Relaxed structures: Fd-3m Si(110) on Pnma MoO3(100)

2 cells of Si(110) on 3 of MoO3(100), with [1-10] along [001]; the film is strained by +1.8% and +1.6% in the plane and −0.8% along its normal. The learned potential PET-MAD placed the film on the substrate, for up to three pairs of terminations. DFT then relaxed up to 6 Å on each side of the interface, with the rest of the substrate held and the rest of the film rigid, and the same atoms of each slab alone.

The strained slab of Fd-3m Si(110) alone (H4Si48), relaxed in r2SCAN+rVV10:
52
Lattice="0 3.9015 0 -11.0606 0 0 0 0 35.84" pbc="T T F"
Si -8.515 0.605 6.78
Si -2.984 0.605 6.779
Si -7.405 2.556 7.435
Si -1.874 2.556 7.434
Si -9.786 0.603 8.779
Si -4.255 0.603 8.778
Si -5.579 2.554 8.823
Si -0.048 2.554 8.822
Si -8.425 0.602 10.705
Si -2.894 0.603 10.705
Si -7.059 2.553 10.711
Si -1.528 2.553 10.709
Si -9.814 0.603 12.619
Si -4.284 0.603 12.619
Si -5.65 2.553 12.619
Si -0.12 2.553 12.619
Si -8.415 0.602 14.524
Si -2.885 0.602 14.524
Si -7.049 2.553 14.524
Si -1.519 2.553 14.524
Si -9.814 0.603 16.429
Si -4.284 0.603 16.429
Si -5.65 2.553 16.43
Si -0.12 2.553 16.43
Si -8.415 0.602 18.335
Si -2.885 0.602 18.335
Si -7.049 2.553 18.334
Si -1.519 2.553 18.334
Si -9.814 0.603 20.24
Si -4.284 0.603 20.24
Si -5.65 2.553 20.24
Si -0.12 2.553 20.24
Si -8.415 0.602 22.145
Si -2.885 0.602 22.145
Si -7.049 2.553 22.145
Si -1.519 2.553 22.145
Si -9.817 0.607 24.042
Si -4.287 0.607 24.042
Si -5.649 2.558 24.043
Si -0.119 2.558 24.043
Si -8.409 0.61 25.937
Si -2.879 0.61 25.937
Si -7.056 2.561 25.937
Si -1.526 2.561 25.937
Si -9.836 0.616 27.806
Si -4.306 0.616 27.806
Si -5.632 2.564 27.807
Si -0.101 2.564 27.807
H -9.006 0.617 29.05
H -3.476 0.617 29.05
H -6.46 2.565 29.052
H -0.929 2.565 29.052
